Relaxed structures from a DFT study of Cu on Mo's site at the 1/2⟨111⟩ edge dislocation in Mo (Im-3m)

They can include metastable forms and reference structures, such as a clean host or a free molecule. Learned potentials proposed many of the starting structures, and made any amorphous part.

The defect in the dipole's cell (CuMo608), relaxed in PBEsol with the first 428 atoms held:
609
Lattice="39.4671 0 0 0.48 30.9928 -2.5555 0 0 7.6665" pbc="T T T"
Mo 0.737 15.525 -1.279
Mo 19.166 15.548 -1.276
Mo 3.352 15.666 -1.283
Mo 16.553 15.688 -1.271
Mo 5.978 15.79 -1.285
Mo 13.926 15.808 -1.269
Mo 8.623 15.868 -1.281
Mo 11.278 15.875 -1.274
Mo 3.249 20.169 -1.292
Mo 16.651 20.191 -1.264
Mo 5.921 20.255 -1.288
Mo 8.605 20.305 -1.281
Mo 11.294 20.31 -1.274
Mo 13.979 20.27 -1.267
Mo 19.516 24.539 -1.283
Mo 39.84 24.508 -1.276
Mo 3.116 24.606 -1.279
Mo 16.776 24.633 -1.279
Mo 5.853 24.684 -1.278
Mo 8.585 24.732 -1.278
Mo 11.314 24.739 -1.277
Mo 14.043 24.704 -1.277
Mo 22.545 28.731 -1.287
Mo 36.798 28.696 -1.271
Mo 39.632 28.833 -1.274
Mo 19.711 28.874 -1.284
Mo 2.982 28.958 -1.275
Mo 16.897 29.002 -1.282
Mo 5.782 29.067 -1.276
Mo 8.563 29.141 -1.276
Mo 14.105 29.103 -1.283
Mo 11.332 29.156 -1.281
Mo 7.921 9.15 -0.061
Mo 0.536 0.027 -0.001
Mo 17.433 0.123 -0.001
Mo 3.369 0.162 -0.002
Mo 6.193 0.287 -0.003
Mo 14.602 0.259 -0.001
Mo 8.998 0.365 -0.001
Mo 11.792 0.355 -0.001
Mo 26 4.092 0.002
Mo 28.751 4.053 -0.001
Mo 31.499 4.063 -0.003
Mo 34.255 4.121 -0.004
Mo 23.237 4.174 0.003
Mo 37.024 4.211 -0.005
Mo 0.342 4.321 -0.009
Mo 20.457 4.281 0.006
Mo 3.151 4.448 -0.015
Mo 17.654 4.41 0.012
Mo 6.005 4.602 -0.018
Mo 14.806 4.567 0.015
Mo 11.882 4.737 0
Mo 8.942 4.756 -0.001
Mo 26.061 8.509 -0.007
Mo 28.769 8.474 -0.003
Mo 31.477 8.481 0.001
Mo 34.185 8.527 0.005
Mo 23.36 8.578 -0.009
Mo 36.887 8.604 0.007
Mo 20.668 8.673 -0.008
Mo 39.581 8.703 0.005
Mo 2.783 8.817 0
Mo 17.996 8.785 -0.003
Mo 15.368 8.926 0.015
Mo 5.402 8.957 -0.021
Mo 10.372 9.237 0.008
Mo 20.845 13.179 -0.012
Mo 39.395 13.207 0.009
Mo 2.541 13.349 0.006
Mo 18.233 13.32 -0.008
Mo 5.145 13.5 0.004
Mo 15.631 13.474 -0.004
Mo 7.76 13.626 0.002
Mo 13.021 13.609 -0.001
Mo 10.391 13.67 0
Mo 2.426 17.883 -0.013
Mo 18.353 17.864 0.012
Mo 5.066 17.995 -0.012
Mo 15.719 17.981 0.014
Mo 7.724 18.072 -0.007
Mo 10.396 18.096 0.002
Mo 13.065 18.064 0.01
Mo 2.286 22.367 -0.008
Mo 15.813 22.448 0.007
Mo 18.508 22.36 0.006
Mo 4.986 22.452 -0.007
Mo 7.693 22.509 -0.004
Mo 10.401 22.529 0.001
Mo 13.109 22.507 0.004
Mo 21.483 26.634 -0.013
Mo 38.8 26.642 0.008
Mo 2.124 26.756 0.004
Mo 18.688 26.756 -0.007
Mo 4.898 26.854 0.002
Mo 7.657 26.924 0.001
Mo 10.407 26.95 0
Mo 13.156 26.926 -0.003
Mo 15.914 26.857 -0.004
Mo 30.145 30.628 -0.002
Mo 27.348 30.669 -0.003
Mo 32.944 30.681 0
Mo 24.531 30.783 -0.001
Mo 35.763 30.797 -0.001
Mo 21.696 30.924 -0.001
Mo 38.594 30.931 -0.001
Mo 12.836 9.119 0.058
Mo 4.847 6.682 1.25
Mo 7.726 6.818 1.226
Mo 30.587 1.847 1.276
Mo 25.041 1.926 1.281
Mo 27.819 1.855 1.279
Mo 33.362 1.905 1.274
Mo 22.242 2.038 1.281
Mo 36.157 2.006 1.274
Mo 38.969 2.127 1.272
Mo 19.421 2.17 1.283
Mo 2.33 2.26 1.269
Mo 16.58 2.319 1.285
Mo 5.179 2.408 1.269
Mo 8.033 2.543 1.271
Mo 13.721 2.477 1.281
Mo 10.875 2.571 1.279
Mo 25.12 6.316 1.276
Mo 27.85 6.268 1.276
Mo 30.578 6.262 1.276
Mo 33.309 6.298 1.277
Mo 22.385 6.396 1.278
Mo 36.044 6.367 1.277
Mo 19.643 6.496 1.283
Mo 38.785 6.46 1.275
Mo 2.066 6.567 1.267
Mo 16.886 6.612 1.296
Mo 14.068 6.742 1.31
Mo 11.056 6.852 1.3
Mo 22.534 10.842 1.262
Mo 38.594 10.906 1.29
Mo 1.764 11.03 1.288
Mo 19.887 10.957 1.265
Mo 17.268 11.093 1.27
Mo 4.369 11.178 1.281
Mo 14.681 11.264 1.281
Mo 6.945 11.353 1.271
Mo 12.107 11.42 1.286
Mo 9.524 11.462 1.274
Mo 1.608 15.573 1.275
Mo 17.425 15.642 1.284
Mo 4.225 15.71 1.271
Mo 6.857 15.822 1.271
Mo 14.804 15.772 1.287
Mo 9.509 15.879 1.276
Mo 12.163 15.86 1.284
Mo 1.477 20.097 1.264
Mo 4.138 20.201 1.263
Mo 14.872 20.248 1.29
Mo 17.538 20.157 1.291
Mo 6.814 20.276 1.27
Mo 9.502 20.311 1.276
Mo 12.19 20.302 1.284
Mo 1.288 24.542 1.279
Mo 4.029 24.635 1.277
Mo 17.689 24.604 1.276
Mo 6.765 24.704 1.276
Mo 9.495 24.739 1.278
Mo 12.223 24.732 1.278
Mo 14.953 24.684 1.278
Mo 23.495 28.68 1.269
Mo 37.745 28.743 1.284
Mo 20.653 28.828 1.27
Mo 1.106 28.876 1.282
Mo 3.917 28.997 1.28
Mo 17.833 28.961 1.272
Mo 6.712 29.097 1.28
Mo 12.255 29.145 1.275
Mo 15.033 29.074 1.272
Mo 9.486 29.154 1.278
Mo 37.95 4.246 2.55
Mo 1.275 4.361 2.545
Mo 4.096 4.495 2.539
Mo 6.971 4.659 2.537
Mo 26.964 8.493 2.55
Mo 21.564 8.639 2.547
Mo 24.26 8.552 2.547
Mo 6.254 9.014 2.521
Mo 8.748 9.203 2.507
Mo 19.102 13.271 2.546
Mo 3.303 17.923 2.542
Mo 5.95 18.025 2.544
Mo 3.185 22.398 2.547
Mo 5.887 22.475 2.549
Mo 19.617 26.718 2.547
Mo 1.48 0.072 2.554
Mo 18.378 0.075 2.554
Mo 4.312 0.206 2.554
Mo 15.544 0.216 2.554
Mo 7.13 0.321 2.553
Mo 12.727 0.331 2.556
Mo 9.93 0.373 2.554
Mo 24.16 4.143 2.558
Mo 26.917 4.074 2.557
Mo 29.666 4.051 2.554
Mo 32.417 4.078 2.552
Mo 35.176 4.148 2.552
Mo 21.386 4.243 2.561
Mo 18.592 4.365 2.566
Mo 15.761 4.51 2.57
Mo 12.871 4.684 2.567
Mo 9.923 4.78 2.555
Mo 29.671 8.472 2.554
Mo 32.38 8.492 2.558
Mo 35.087 8.55 2.561
Mo 37.787 8.635 2.562
Mo 1.008 8.739 2.56
Mo 18.882 8.746 2.551
Mo 3.665 8.86 2.552
Mo 16.235 8.876 2.562
Mo 13.665 9.045 2.599
Mo 11.18 9.222 2.593
Mo 0.801 13.253 2.564
Mo 3.409 13.399 2.561
Mo 16.498 13.422 2.551
Mo 6.015 13.547 2.559
Mo 13.892 13.569 2.553
Mo 8.635 13.652 2.557
Mo 11.269 13.661 2.556
Mo 16.6 17.945 2.569
Mo 13.952 18.041 2.567
Mo 8.614 18.086 2.55
Mo 11.287 18.092 2.56
Mo 16.712 22.421 2.562
Mo 8.596 22.52 2.553
Mo 11.304 22.526 2.557
Mo 14.012 22.491 2.56
Mo 39.732 26.682 2.562
Mo 3.05 26.791 2.558
Mo 16.837 26.826 2.55
Mo 5.819 26.882 2.557
Mo 8.574 26.938 2.556
Mo 11.323 26.948 2.554
Mo 14.074 26.907 2.552
Mo 28.282 30.645 2.554
Mo 31.076 30.636 2.555
Mo 25.472 30.74 2.554
Mo 33.881 30.716 2.556
Mo 36.706 30.841 2.555
Mo 22.642 30.876 2.555
Mo 39.539 30.976 2.555
Mo 28.742 1.844 3.833
Mo 25.969 1.896 3.836
Mo 31.511 1.86 3.83
Mo 34.292 1.935 3.829
Mo 23.177 1.997 3.836
Mo 37.092 2.045 3.829
Mo 20.364 2.124 3.837
Mo 0.443 2.17 3.827
Mo 3.277 2.308 3.824
Mo 17.53 2.267 3.84
Mo 14.674 2.425 3.839
Mo 6.132 2.458 3.825
Mo 8.98 2.568 3.826
Mo 11.822 2.555 3.837
Mo 26.031 6.296 3.831
Mo 28.759 6.262 3.831
Mo 31.488 6.269 3.831
Mo 34.22 6.318 3.832
Mo 23.297 6.366 3.832
Mo 36.957 6.397 3.832
Mo 0.233 6.494 3.828
Mo 20.558 6.461 3.835
Mo 2.987 6.605 3.816
Mo 17.809 6.572 3.845
Mo 5.788 6.724 3.801
Mo 8.73 6.847 3.791
Mo 36.823 10.834 3.845
Mo 20.767 10.916 3.819
Mo 39.476 10.945 3.845
Mo 18.138 11.045 3.824
Mo 2.636 11.076 3.842
Mo 5.231 11.236 3.833
Mo 15.54 11.203 3.832
Mo 7.805 11.399 3.826
Mo 12.967 11.376 3.841
Mo 10.387 11.468 3.835
Mo 2.48 15.62 3.828
Mo 18.296 15.595 3.837
Mo 15.679 15.732 3.841
Mo 5.101 15.752 3.825
Mo 7.739 15.848 3.828
Mo 13.045 15.837 3.841
Mo 10.394 15.881 3.835
Mo 2.362 20.134 3.819
Mo 18.423 20.121 3.846
Mo 5.028 20.23 3.821
Mo 15.762 20.221 3.846
Mo 7.709 20.293 3.827
Mo 10.398 20.313 3.834
Mo 13.085 20.288 3.841
Mo 2.202 24.575 3.833
Mo 18.602 24.572 3.83
Mo 4.942 24.661 3.832
Mo 7.675 24.72 3.832
Mo 10.405 24.741 3.833
Mo 13.133 24.72 3.833
Mo 15.864 24.66 3.832
Mo 35.848 28.646 3.84
Mo 21.598 28.781 3.825
Mo 38.689 28.789 3.839
Mo 2.045 28.918 3.836
Mo 18.771 28.919 3.827
Mo 4.851 29.034 3.835
Mo 15.964 29.04 3.828
Mo 7.638 29.122 3.835
Mo 13.179 29.128 3.829
Mo 10.409 29.159 3.832
Mo 15.018 6.695 3.86
Mo 12.106 6.833 3.881
Mo 19.324 0.027 5.11
Mo 2.425 0.117 5.11
Mo 5.254 0.248 5.109
Mo 16.488 0.17 5.109
Mo 8.065 0.348 5.109
Mo 13.663 0.298 5.111
Mo 10.86 0.369 5.109
Mo 25.081 4.116 5.113
Mo 27.834 4.061 5.111
Mo 30.582 4.054 5.108
Mo 33.335 4.097 5.107
Mo 22.313 4.207 5.115
Mo 36.099 4.179 5.106
Mo 19.526 4.322 5.119
Mo 38.878 4.283 5.103
Mo 2.211 4.403 5.099
Mo 5.047 4.546 5.093
Mo 16.71 4.458 5.126
Mo 13.843 4.626 5.127
Mo 7.948 4.712 5.099
Mo 10.895 4.772 5.108
Mo 25.16 8.528 5.103
Mo 27.866 8.482 5.106
Mo 30.574 8.474 5.11
Mo 33.283 8.508 5.114
Mo 22.462 8.607 5.102
Mo 35.988 8.576 5.117
Mo 19.774 8.708 5.104
Mo 38.685 8.668 5.117
Mo 1.898 8.776 5.114
Mo 17.114 8.829 5.112
Mo 4.54 8.907 5.101
Mo 14.512 8.981 5.139
Mo 7.095 9.082 5.061
Mo 9.574 9.234 5.087
Mo 19.972 13.224 5.099
Mo 38.521 13.163 5.121
Mo 1.672 13.3 5.119
Mo 4.277 13.45 5.115
Mo 17.365 13.37 5.104
Mo 14.762 13.523 5.107
Mo 6.886 13.59 5.114
Mo 12.146 13.64 5.111
Mo 9.513 13.667 5.112
Mo 1.55 17.84 5.099
Mo 17.478 17.906 5.124
Mo 4.184 17.96 5.098
Mo 14.837 18.013 5.123
Mo 6.836 18.051 5.101
Mo 9.504 18.094 5.109
Mo 12.177 18.081 5.118
Mo 1.388 22.334 5.103
Mo 4.085 22.426 5.103
Mo 17.611 22.392 5.118
Mo 6.79 22.494 5.105
Mo 9.499 22.527 5.11
Mo 12.207 22.519 5.113
Mo 14.913 22.471 5.117
Mo 1.196 26.72 5.116
Mo 20.548 26.677 5.101
Mo 3.974 26.824 5.113
Mo 17.761 26.792 5.105
Mo 6.739 26.905 5.112
Mo 9.491 26.947 5.111
Mo 12.239 26.94 5.108
Mo 14.993 26.884 5.107
Mo 29.214 30.631 5.111
Mo 26.411 30.701 5.109
Mo 32.009 30.654 5.112
Mo 23.587 30.829 5.11
Mo 34.821 30.755 5.111
Mo 37.65 30.886 5.111
Mo 20.75 30.972 5.11
Mo 12.011 9.179 5.168
Mo 6.746 6.771 6.35
Mo 29.665 1.842 6.388
Mo 26.895 1.872 6.391
Mo 32.435 1.88 6.385
Mo 24.11 1.959 6.391
Mo 35.223 1.969 6.385
Mo 21.304 2.08 6.392
Mo 38.03 2.085 6.383
Mo 1.385 2.214 6.382
Mo 18.477 2.218 6.394
Mo 4.227 2.357 6.38
Mo 15.628 2.372 6.396
Mo 7.084 2.505 6.384
Mo 12.77 2.521 6.391
Mo 9.927 2.575 6.386
Mo 24.209 6.34 6.387
Mo 26.94 6.28 6.386
Mo 29.668 6.26 6.387
Mo 32.398 6.281 6.387
Mo 35.132 6.341 6.387
Mo 21.472 6.427 6.389
Mo 37.871 6.428 6.387
Mo 1.149 6.53 6.381
Mo 18.727 6.533 6.397
Mo 3.913 6.644 6.367
Mo 15.956 6.653 6.412
Mo 13.098 6.794 6.433
Mo 9.837 6.851 6.375
Mo 21.649 10.878 6.373
Mo 37.71 10.868 6.401
Mo 0.888 10.987 6.401
Mo 19.011 11 6.377
Mo 3.505 11.125 6.396
Mo 16.403 11.146 6.383
Mo 6.089 11.297 6.385
Mo 13.826 11.325 6.396
Mo 8.665 11.438 6.381
Mo 11.248 11.452 6.396
Cu 29.685 19.477 -1.281
Mo 27.087 19.625 -1.3
Mo 32.283 19.603 -1.262
Mo 24.537 19.797 -1.284
Mo 34.835 19.769 -1.275
Mo 37.434 19.929 -1.286
Mo 21.935 19.955 -1.272
Mo 0.591 20.057 -1.291
Mo 19.31 20.082 -1.267
Mo 27.97 24.155 -1.328
Mo 25.061 24.302 -1.31
Mo 22.267 24.426 -1.293
Mo 37.085 24.397 -1.263
Mo 28.255 28.441 -1.284
Mo 31.094 28.43 -1.273
Mo 33.943 28.544 -1.273
Mo 25.402 28.572 -1.285
Mo 31.349 24.139 -1.237
Mo 34.283 24.276 -1.247
Mo 26.416 21.951 -0.051
Mo 28.787 12.915 -0.007
Mo 31.458 12.919 0.003
Mo 26.121 12.962 -0.013
Mo 34.121 12.979 0.008
Mo 23.473 13.056 -0.015
Mo 36.767 13.082 0.011
Mo 28.799 17.324 0.006
Mo 26.185 17.435 -0.003
Mo 31.413 17.389 -0.022
Mo 34.051 17.456 0
Mo 23.58 17.58 -0.002
Mo 36.657 17.608 -0.006
Mo 20.971 17.728 0.007
Mo 39.27 17.75 -0.009
Mo 28.881 21.768 -0.049
Mo 31.306 21.758 0.04
Mo 33.804 21.999 0.04
Mo 23.844 22.121 -0.015
Mo 36.401 22.141 0.003
Mo 21.192 22.253 0.001
Mo 39.063 22.264 -0.005
Mo 30.154 26.212 -0.005
Mo 27.206 26.312 -0.016
Mo 33.102 26.341 0.015
Mo 24.314 26.488 -0.016
Mo 35.978 26.508 0.014
Mo 27.993 19.577 1.215
Mo 26.007 24.254 1.242
Mo 27.882 10.701 1.271
Mo 30.569 10.69 1.276
Mo 33.257 10.728 1.285
Mo 25.2 10.752 1.264
Mo 35.934 10.803 1.289
Mo 27.909 15.138 1.273
Mo 30.565 15.128 1.279
Mo 25.273 15.233 1.265
Mo 33.205 15.194 1.28
Mo 35.844 15.294 1.285
Mo 22.649 15.358 1.27
Mo 38.461 15.432 1.279
Mo 20.037 15.5 1.277
Mo 30.553 19.54 1.292
Mo 33.115 19.649 1.296
Mo 25.402 19.735 1.272
Mo 35.693 19.827 1.274
Mo 22.81 19.905 1.278
Mo 20.186 20.042 1.289
Mo 38.305 19.973 1.268
Mo 29.009 24.142 1.254
Mo 32.339 24.17 1.323
Mo 35.227 24.322 1.305
Mo 23.189 24.387 1.256
Mo 38.006 24.435 1.287
Mo 20.431 24.503 1.27
Mo 29.199 28.427 1.274
Mo 26.356 28.52 1.272
Mo 32.041 28.457 1.282
Mo 34.895 28.593 1.284
Mo 27.007 12.936 2.545
Mo 24.355 13.022 2.541
Mo 21.719 13.136 2.542
Mo 37.527 17.656 2.549
Mo 0.674 17.796 2.545
Mo 29.696 21.764 2.545
Mo 27.239 21.878 2.489
Mo 24.708 22.073 2.533
Mo 0.489 22.299 2.549
Mo 25.273 26.429 2.54
Mo 22.421 26.588 2.541
Mo 29.677 12.909 2.552
Mo 32.348 12.93 2.56
Mo 35.004 13.011 2.564
Mo 37.645 13.121 2.566
Mo 29.681 17.331 2.553
Mo 27.057 17.395 2.552
Mo 32.307 17.38 2.554
Mo 24.447 17.527 2.554
Mo 34.921 17.505 2.553
Mo 21.842 17.68 2.56
Mo 19.228 17.82 2.565
Mo 32.141 21.851 2.62
Mo 34.663 22.047 2.577
Mo 22.08 22.213 2.553
Mo 37.285 22.186 2.556
Mo 19.406 22.326 2.561
Mo 31.132 26.241 2.552
Mo 28.198 26.259 2.555
Mo 34.066 26.398 2.569
Mo 36.924 26.555 2.569
Mo 26.094 10.732 3.821
Mo 28.779 10.691 3.829
Mo 31.467 10.698 3.834
Mo 34.153 10.747 3.842
Mo 23.421 10.81 3.818
Mo 28.792 15.132 3.826
Mo 31.449 15.131 3.832
Mo 26.156 15.206 3.826
Mo 34.09 15.218 3.841
Mo 23.521 15.312 3.822
Mo 36.717 15.339 3.838
Mo 20.908 15.453 3.83
Mo 39.333 15.478 3.833
Mo 28.816 19.551 3.813
Mo 26.256 19.673 3.81
Mo 33.97 19.708 3.836
Mo 23.677 19.854 3.834
Mo 36.56 19.879 3.83
Mo 21.063 19.999 3.84
Mo 39.183 20.016 3.82
Mo 30.261 24.141 3.845
Mo 26.99 24.193 3.788
Mo 24.12 24.347 3.805
Mo 21.347 24.465 3.823
Mo 38.925 24.472 3.839
Mo 30.149 28.423 3.834
Mo 27.306 28.476 3.828
Mo 32.989 28.496 3.836
Mo 24.448 28.625 3.825
Mo 31.376 19.562 3.888
Mo 33.33 24.227 3.87
Mo 36.16 24.359 3.854
Mo 27.896 12.923 5.101
Mo 30.567 12.912 5.112
Mo 25.236 12.989 5.098
Mo 33.234 12.954 5.118
Mo 35.888 13.044 5.121
Mo 22.595 13.096 5.097
Mo 30.563 17.318 5.099
Mo 27.952 17.401 5.128
Mo 33.181 17.417 5.109
Mo 25.316 17.476 5.106
Mo 22.712 17.631 5.114
Mo 35.788 17.557 5.109
Mo 38.399 17.703 5.103
Mo 20.1 17.773 5.118
Mo 28.074 21.786 5.058
Mo 30.503 21.757 5.146
Mo 25.569 22.026 5.071
Mo 35.523 22.093 5.125
Mo 22.963 22.168 5.106
Mo 38.172 22.226 5.108
Mo 20.3 22.291 5.114
Mo 29.181 26.22 5.114
Mo 32.128 26.286 5.123
Mo 26.235 26.37 5.094
Mo 23.366 26.54 5.095
Mo 35.028 26.457 5.126
Mo 37.863 26.599 5.122
Mo 32.964 21.92 5.164
Mo 26.987 10.713 6.379
Mo 29.674 10.69 6.386
Mo 32.363 10.71 6.392
Mo 24.311 10.781 6.373
Mo 35.043 10.775 6.4
Mo 29.678 15.122 6.385
Mo 27.029 15.168 6.376
Mo 32.33 15.158 6.396
Mo 24.396 15.271 6.377
Mo 34.968 15.255 6.396
Mo 21.777 15.405 6.383
Mo 37.59 15.385 6.392
